Relaxed structures from a DFT study of TaCp2 adsorbed on Si-terminated TaSi2(10-12)

They can include metastable forms and reference structures, such as a clean host or a free molecule. Learned potentials proposed many of the starting structures, and made any amorphous part.

A slab (C10H10Si80Ta37), relaxed in rev-vdW-DF2 with the first 60 atoms held:
137
Lattice="14.3049 0 0 -1.4219 14.2341 0 0 0 25" pbc="T T F"
Si 10.787 1.638 6
Si 6.519 2.264 6.038
Si -0.297 5.197 6
Si 9.74 5.822 6.038
Si 2.923 8.755 6
Si 12.961 9.381 6.038
Si 6.144 12.314 6
Si 1.877 12.939 6.038
Si 13.721 0.529 6.488
Si 2.636 4.087 6.488
Si 5.857 7.646 6.488
Si 9.078 11.204 6.488
Ta 8.317 0.564 6.88
Si 4.068 1.101 6.86
Ta 11.538 4.123 6.88
Si 7.289 4.66 6.86
Ta 0.454 7.681 6.88
Si 10.509 8.218 6.86
Ta 3.675 11.24 6.88
Si -0.575 11.777 6.86
Ta 0.257 3.004 7.31
Ta 3.478 6.563 7.31
Ta 6.698 10.121 7.31
Ta 9.919 13.68 7.31
Ta 1.67 0.107 7.74
Ta 4.891 3.665 7.74
Ta 8.112 7.224 7.74
Ta 11.332 10.782 7.74
Si 9.069 3.049 7.759
Si 12.289 6.607 7.759
Si 1.205 10.166 7.759
Si 4.426 13.724 7.759
Si 12.182 1.921 8.132
Si 1.098 5.48 8.132
Si 4.319 9.038 8.132
Si 7.539 12.597 8.132
Si 6.761 2.045 8.581
Si 2.493 2.671 8.62
Si 9.981 5.604 8.581
Si 5.714 6.229 8.62
Si 13.202 9.162 8.581
Si 8.935 9.788 8.62
Si 2.118 12.721 8.581
Si 12.156 13.346 8.62
Si 9.695 0.936 9.069
Si 12.915 4.494 9.069
Si 1.831 8.053 9.069
Si 5.052 11.611 9.069
Si 0.042 1.508 9.442
Si 3.263 5.067 9.442
Si 6.483 8.625 9.442
Si 9.704 12.184 9.442
Ta 4.291 0.971 9.461
Ta 7.512 4.53 9.461
Ta 10.733 8.088 9.461
Ta -0.351 11.647 9.461
Ta 10.536 3.411 9.891
Ta -0.548 6.97 9.891
Ta 2.672 10.528 9.891
Ta 5.893 14.087 9.891
Si 5.035 3.437 10.302
Ta 0.863 4.061 10.338
Si 8.259 7.003 10.306
Ta 4.081 7.635 10.306
Si 11.471 10.56 10.31
Ta 7.301 11.194 10.301
Si 0.413 14.122 10.312
Ta 11.955 0.517 10.354
Si 8.147 2.331 10.699
Si 11.387 5.891 10.704
Si 0.313 9.455 10.691
Si 3.533 13.009 10.696
Si 1.704 6.616 11.114
Si 12.447 13.113 11.116
Si 2.714 2.449 11.238
Si 12.79 3.128 11.232
Si 5.916 6.022 11.246
Si 9.133 9.563 11.247
Si 4.91 10.197 11.169
Si 8.155 13.779 11.207
Si 5.635 1.366 11.723
Si 8.846 4.937 11.708
Si 12.1 8.494 11.687
Si 1.016 12.015 11.688
Ta 0.311 1.404 12.004
Ta 3.506 4.949 12.007
Ta 6.711 8.524 12.034
Ta 9.926 12.049 12.013
Si 13.603 5.48 12.06
Si 10.318 1.914 12.174
Si 2.528 9.068 12.202
Si 5.758 12.602 12.198
Ta 3.311 0.223 12.395
Ta 6.509 3.801 12.376
Ta 9.751 7.351 12.392
Ta 12.969 10.917 12.388
Ta 0.059 8.055 12.804
Ta 3.258 11.601 12.836
Ta 7.891 0.906 12.852
Ta 11.1 4.492 12.884
Si 4.32 7.447 12.935
Si 7.574 10.911 12.943
Si 1.141 3.914 13.079
Si 11.324 13.909 13.113
Si 4.091 2.675 13.247
Si 7.354 6.229 13.239
Si 10.584 9.77 13.243
Si -0.468 13.328 13.276
Si 12.412 1.985 13.387
Si 8.778 3.313 13.549
Si 1.922 6.372 13.508
Si 4.926 9.828 13.585
Si 0.989 10.443 13.622
Si 8.026 13.24 13.588
Si 4.209 13.992 13.619
Si 11.976 6.984 13.65
H 12.868 4.311 13.905
Ta -0.272 5.788 14.742
C 12.468 4.006 14.977
C 12.729 2.549 15.26
C 11.134 4.276 15.446
H 13.753 2.239 15.505
H 10.703 5.27 15.554
C 11.623 2.132 16.126
C 10.694 3.131 16.209
H 2.393 6.684 16.174
H 0.317 8.424 16.22
C 1.353 6.434 16.375
C 0.263 7.359 16.427
H 11.541 1.14 16.57
H 9.745 3.079 16.741
H 1.452 4.238 16.843
C 0.867 5.154 16.787
C 13.415 6.646 16.896
C -0.502 5.301 17.131
H 12.431 7.071 17.076
H 13.15 4.504 17.478

A slab (C10H10Si80Ta37), relaxed in rev-vdW-DF2 with the first 60 atoms held:
137
Lattice="14.3049 0 0 -1.4219 14.2341 0 0 0 25" pbc="T T F"
Si 10.787 1.638 6
Si 6.519 2.264 6.038
Si -0.297 5.197 6
Si 9.74 5.822 6.038
Si 2.923 8.755 6
Si 12.961 9.381 6.038
Si 6.144 12.314 6
Si 1.877 12.939 6.038
Si 13.721 0.529 6.488
Si 2.636 4.087 6.488
Si 5.857 7.646 6.488
Si 9.078 11.204 6.488
Ta 8.317 0.564 6.88
Si 4.068 1.101 6.86
Ta 11.538 4.123 6.88
Si 7.289 4.66 6.86
Ta 0.454 7.681 6.88
Si 10.509 8.218 6.86
Ta 3.675 11.24 6.88
Si -0.575 11.777 6.86
Ta 0.257 3.004 7.31
Ta 3.478 6.563 7.31
Ta 6.698 10.121 7.31
Ta 9.919 13.68 7.31
Ta 1.67 0.107 7.74
Ta 4.891 3.665 7.74
Ta 8.112 7.224 7.74
Ta 11.332 10.782 7.74
Si 9.069 3.049 7.759
Si 12.289 6.607 7.759
Si 1.205 10.166 7.759
Si 4.426 13.724 7.759
Si 12.182 1.921 8.132
Si 1.098 5.48 8.132
Si 4.319 9.038 8.132
Si 7.539 12.597 8.132
Si 6.761 2.045 8.581
Si 2.493 2.671 8.62
Si 9.981 5.604 8.581
Si 5.714 6.229 8.62
Si 13.202 9.162 8.581
Si 8.935 9.788 8.62
Si 2.118 12.721 8.581
Si 12.156 13.346 8.62
Si 9.695 0.936 9.069
Si 12.915 4.494 9.069
Si 1.831 8.053 9.069
Si 5.052 11.611 9.069
Si 0.042 1.508 9.442
Si 3.263 5.067 9.442
Si 6.483 8.625 9.442
Si 9.704 12.184 9.442
Ta 4.291 0.971 9.461
Ta 7.512 4.53 9.461
Ta 10.733 8.088 9.461
Ta -0.351 11.647 9.461
Ta 10.536 3.411 9.891
Ta -0.548 6.97 9.891
Ta 2.672 10.528 9.891
Ta 5.893 14.087 9.891
Ta 11.944 0.517 10.307
Si 5.04 3.441 10.313
Ta 0.86 4.077 10.302
Si 8.264 7.021 10.308
Si 11.492 10.556 10.305
Ta 7.309 11.191 10.316
Si 0.395 14.112 10.307
Ta 4.09 7.65 10.358
Si 8.179 2.327 10.72
Si 11.4 5.891 10.69
Si 0.299 9.449 10.695
Si 3.526 12.99 10.71
Si 12.772 3.074 11.166
Si 5.962 5.998 11.164
Si 1.71 6.657 11.196
Si 9.16 9.572 11.234
Si 4.936 10.223 11.162
Si 8.144 13.757 11.156
Si 2.69 2.461 11.253
Si 12.359 13.131 11.256
Si 8.889 4.936 11.647
Si 5.673 1.354 11.712
Si 12.083 8.482 11.715
Si 1.006 12.034 11.722
Ta 0.272 1.407 12.034
Ta 3.505 4.959 12.032
Ta 6.757 8.534 12.013
Ta 9.953 12.063 12.004
Si 2.45 9.051 12.13
Si 5.72 12.566 12.109
Si 10.377 1.947 12.23
Si 13.627 5.489 12.201
Ta 3.302 0.238 12.383
Ta 6.536 3.805 12.383
Ta 9.759 7.349 12.383
Ta 12.98 10.907 12.384
Ta 11.131 4.492 12.834
Ta 0.034 8.028 12.841
Ta 3.274 11.549 12.84
Si 12.176 0.337 12.935
Ta 7.929 0.896 12.896
Si 1.136 3.814 12.94
Si 7.537 10.984 13
Si 4.666 7.078 13.076
Si 4.157 2.664 13.234
Si 7.287 6.244 13.239
Si 10.567 9.79 13.238
Si -0.494 13.344 13.236
Si 4.601 9.409 13.429
Si 12.821 2.733 13.581
Si 8.853 3.467 13.582
Si 1.624 6.168 13.585
Si 12.074 6.886 13.617
Si 0.991 10.415 13.63
Si 8.343 13.304 13.557
Si 4.025 13.949 13.663
H 7.891 1.779 14.675
Ta 6.095 12.904 14.779
C 7.927 0.87 15.423
H 6.501 9.846 15.514
H 10.188 0.948 15.747
H 4.005 10.814 15.948
C 6.25 10.784 16.002
H 5.818 1.403 16.109
C 9.196 1.144 16.153
C 4.938 11.29 16.233
C 6.879 1.369 16.356
H 8.264 11.576 16.59
C 7.183 11.692 16.581
C 5.06 12.516 16.939
C 6.445 12.754 17.166
H 4.242 13.148 17.272
C 8.907 1.712 17.363
C 7.475 1.844 17.492
H 6.866 13.606 17.688
H 9.635 2.022 18.113
H 6.959 2.271 18.351

A slab (C10H10Si80Ta37), relaxed in rev-vdW-DF2 with the first 60 atoms held:
137
Lattice="14.3049 0 0 -1.4219 14.2341 0 0 0 25" pbc="T T F"
Si 10.787 1.638 6
Si 6.519 2.264 6.038
Si -0.297 5.197 6
Si 9.74 5.822 6.038
Si 2.923 8.755 6
Si 12.961 9.381 6.038
Si 6.144 12.314 6
Si 1.877 12.939 6.038
Si 13.721 0.529 6.488
Si 2.636 4.087 6.488
Si 5.857 7.646 6.488
Si 9.078 11.204 6.488
Ta 8.317 0.564 6.88
Si 4.068 1.101 6.86
Ta 11.538 4.123 6.88
Si 7.289 4.66 6.86
Ta 0.454 7.681 6.88
Si 10.509 8.218 6.86
Ta 3.675 11.24 6.88
Si -0.575 11.777 6.86
Ta 0.257 3.004 7.31
Ta 3.478 6.563 7.31
Ta 6.698 10.121 7.31
Ta 9.919 13.68 7.31
Ta 1.67 0.107 7.74
Ta 4.891 3.665 7.74
Ta 8.112 7.224 7.74
Ta 11.332 10.782 7.74
Si 9.069 3.049 7.759
Si 12.289 6.607 7.759
Si 1.205 10.166 7.759
Si 4.426 13.724 7.759
Si 12.182 1.921 8.132
Si 1.098 5.48 8.132
Si 4.319 9.038 8.132
Si 7.539 12.597 8.132
Si 6.761 2.045 8.581
Si 2.493 2.671 8.62
Si 9.981 5.604 8.581
Si 5.714 6.229 8.62
Si 13.202 9.162 8.581
Si 8.935 9.788 8.62
Si 2.118 12.721 8.581
Si 12.156 13.346 8.62
Si 9.695 0.936 9.069
Si 12.915 4.494 9.069
Si 1.831 8.053 9.069
Si 5.052 11.611 9.069
Si 0.042 1.508 9.442
Si 3.263 5.067 9.442
Si 6.483 8.625 9.442
Si 9.704 12.184 9.442
Ta 4.291 0.971 9.461
Ta 7.512 4.53 9.461
Ta 10.733 8.088 9.461
Ta -0.351 11.647 9.461
Ta 10.536 3.411 9.891
Ta -0.548 6.97 9.891
Ta 2.672 10.528 9.891
Ta 5.893 14.087 9.891
Ta 11.95 0.51 10.29
Si 5.04 3.447 10.302
Ta 0.869 4.068 10.296
Si 8.246 7.01 10.317
Ta 4.082 7.631 10.301
Si 11.499 10.571 10.321
Ta 7.313 11.199 10.303
Si 0.409 14.12 10.308
Si 8.182 2.321 10.699
Si 11.408 5.889 10.699
Si 0.312 9.435 10.696
Si 3.539 13.004 10.695
Si 12.786 3.063 11.164
Si 1.693 6.636 11.172
Si 4.912 10.198 11.174
Si 12.373 13.14 11.246
Si 8.117 13.776 11.177
Si 2.701 2.457 11.254
Si 5.931 6.021 11.264
Si 9.152 9.587 11.266
Si 8.893 4.93 11.634
Si 5.652 1.359 11.707
Si 1.023 12.041 11.703
Si 12.048 8.46 11.786
Ta 0.294 1.398 12.02
Ta 3.51 4.966 12.024
Ta 6.722 8.515 12.019
Ta 9.932 12.131 12.001
Si 10.393 1.937 12.241
Si 13.6 5.477 12.168
Si 2.542 9.036 12.206
Si 5.752 12.621 12.222
Ta 3.327 0.231 12.38
Ta 6.538 3.787 12.365
Ta 13.018 10.916 12.372
Ta 9.693 7.343 12.465
Ta 11.139 4.453 12.831
Ta 0.029 8.02 12.835
Ta 3.275 11.593 12.838
Si 12.209 0.272 12.926
Ta 7.912 0.938 12.859
Si 1.111 3.835 12.936
Si 7.524 10.968 12.935
Si 4.35 7.379 12.953
Si 4.146 2.665 13.233
Si 10.701 10.003 13.238
Si -0.491 13.336 13.239
Si 7.439 6.106 13.312
Si 12.797 2.626 13.564
Si 8.822 3.43 13.618
Si 1.679 6.2 13.575
Si 4.891 9.755 13.58
Si 1.017 10.423 13.604
Si 8.135 13.357 13.588
Si 4.223 14.006 13.63
Si 12.115 6.804 13.745
H 8.652 8.445 13.663
C 9.278 8.192 14.729
Ta 10.016 5.979 14.946
C 10.308 9.255 15.054
H 11.337 8.885 15.236
H 7.205 8 15.555
C 8.184 8.478 15.62
C 9.755 10.05 16.137
H 12.081 4.026 16.282
H 9.506 3.269 16.531
C 8.499 9.564 16.464
C 11.257 4.663 16.582
H 10.279 10.867 16.634
C 9.898 4.267 16.717
C 11.347 6.045 16.933
H 12.259 6.633 16.981
C 9.14 5.393 17.138
H 7.842 9.962 17.237
H 8.068 5.408 17.321
C 10.037 6.492 17.277
H 9.775 7.495 17.602

A slab (C10H10Si80Ta37), relaxed in rev-vdW-DF2 with the first 60 atoms held:
137
Lattice="14.3049 0 0 -1.4219 14.2341 0 0 0 25" pbc="T T F"
Si 10.787 1.638 6
Si 6.519 2.264 6.038
Si -0.297 5.197 6
Si 9.74 5.822 6.038
Si 2.923 8.755 6
Si 12.961 9.381 6.038
Si 6.144 12.314 6
Si 1.877 12.939 6.038
Si 13.721 0.529 6.488
Si 2.636 4.087 6.488
Si 5.857 7.646 6.488
Si 9.078 11.204 6.488
Ta 8.317 0.564 6.88
Si 4.068 1.101 6.86
Ta 11.538 4.123 6.88
Si 7.289 4.66 6.86
Ta 0.454 7.681 6.88
Si 10.509 8.218 6.86
Ta 3.675 11.24 6.88
Si -0.575 11.777 6.86
Ta 0.257 3.004 7.31
Ta 3.478 6.563 7.31
Ta 6.698 10.121 7.31
Ta 9.919 13.68 7.31
Ta 1.67 0.107 7.74
Ta 4.891 3.665 7.74
Ta 8.112 7.224 7.74
Ta 11.332 10.782 7.74
Si 9.069 3.049 7.759
Si 12.289 6.607 7.759
Si 1.205 10.166 7.759
Si 4.426 13.724 7.759
Si 12.182 1.921 8.132
Si 1.098 5.48 8.132
Si 4.319 9.038 8.132
Si 7.539 12.597 8.132
Si 6.761 2.045 8.581
Si 2.493 2.671 8.62
Si 9.981 5.604 8.581
Si 5.714 6.229 8.62
Si 13.202 9.162 8.581
Si 8.935 9.788 8.62
Si 2.118 12.721 8.581
Si 12.156 13.346 8.62
Si 9.695 0.936 9.069
Si 12.915 4.494 9.069
Si 1.831 8.053 9.069
Si 5.052 11.611 9.069
Si 0.042 1.508 9.442
Si 3.263 5.067 9.442
Si 6.483 8.625 9.442
Si 9.704 12.184 9.442
Ta 4.291 0.971 9.461
Ta 7.512 4.53 9.461
Ta 10.733 8.088 9.461
Ta -0.351 11.647 9.461
Ta 10.536 3.411 9.891
Ta -0.548 6.97 9.891
Ta 2.672 10.528 9.891
Ta 5.893 14.087 9.891
Ta 11.949 0.5 10.282
Ta 0.857 4.068 10.306
Si 8.257 7.001 10.309
Ta 4.094 7.62 10.298
Si 11.488 10.57 10.305
Ta 7.306 11.188 10.299
Si 0.395 14.118 10.306
Si 5.057 3.461 10.373
Si 8.186 2.328 10.693
Si 11.397 5.889 10.683
Si 0.315 9.448 10.687
Si 3.549 12.993 10.692
Si 2.756 2.443 11.096
Si 12.778 3.057 11.163
Si 1.691 6.638 11.183
Si 9.14 9.58 11.24
Si 4.913 10.191 11.168
Si 8.138 13.753 11.169
Si 12.368 13.148 11.265
Si 5.914 5.985 11.35
Si 5.64 1.366 11.711
Si 8.857 4.914 11.743
Si 12.084 8.495 11.707
Si 1.01 12.024 11.704
Ta 3.444 4.936 12.028
Ta 6.732 8.527 12.024
Ta 9.957 12.092 12.019
Ta 0.327 1.42 12.055
Si 10.397 1.922 12.222
Si 13.582 5.511 12.159
Si 2.53 9.04 12.2
Si 5.75 12.585 12.197
Ta 3.309 0.189 12.37
Ta 9.769 7.357 12.352
Ta 12.982 10.91 12.372
Ta 6.639 3.769 12.464
Ta 7.92 0.902 12.8
Ta 11.146 4.481 12.809
Ta 0.042 8.039 12.819
Ta 3.271 11.58 12.834
Si 12.224 0.307 12.923
Si 4.311 7.373 12.931
Si 7.584 10.93 12.947
Si 1.042 3.874 12.963
Si 10.568 9.791 13.231
Si -0.479 13.303 13.249
Si 3.022 2.51 13.443
Si 7.389 6.323 13.359
Si 12.845 2.72 13.573
Si 1.596 6.183 13.603
Si 12.09 6.881 13.585
Si 4.894 9.755 13.575
Si 1 10.427 13.614
Si 8.105 13.294 13.573
Si 4.24 13.975 13.606
Si 8.905 3.284 13.735
H 5.331 3.079 13.899
C 5.86 3.566 14.786
H 4.669 5.485 14.967
H 9.517 7.371 15.169
C 5.278 4.724 15.448
Ta 7.641 4.792 15.52
H 10.832 5.056 15.619
H 6.924 1.772 15.664
C 6.488 2.754 15.817
C 9.25 6.609 15.9
C 9.947 5.405 16.145
C 5.606 4.641 16.815
C 8.179 6.711 16.841
H 7.488 7.546 16.929
C 6.336 3.437 17.042
C 9.316 4.733 17.232
H 5.359 5.388 17.566
H 9.634 3.791 17.671
C 8.265 5.578 17.7
H 6.73 3.106 18
H 7.624 5.377 18.552
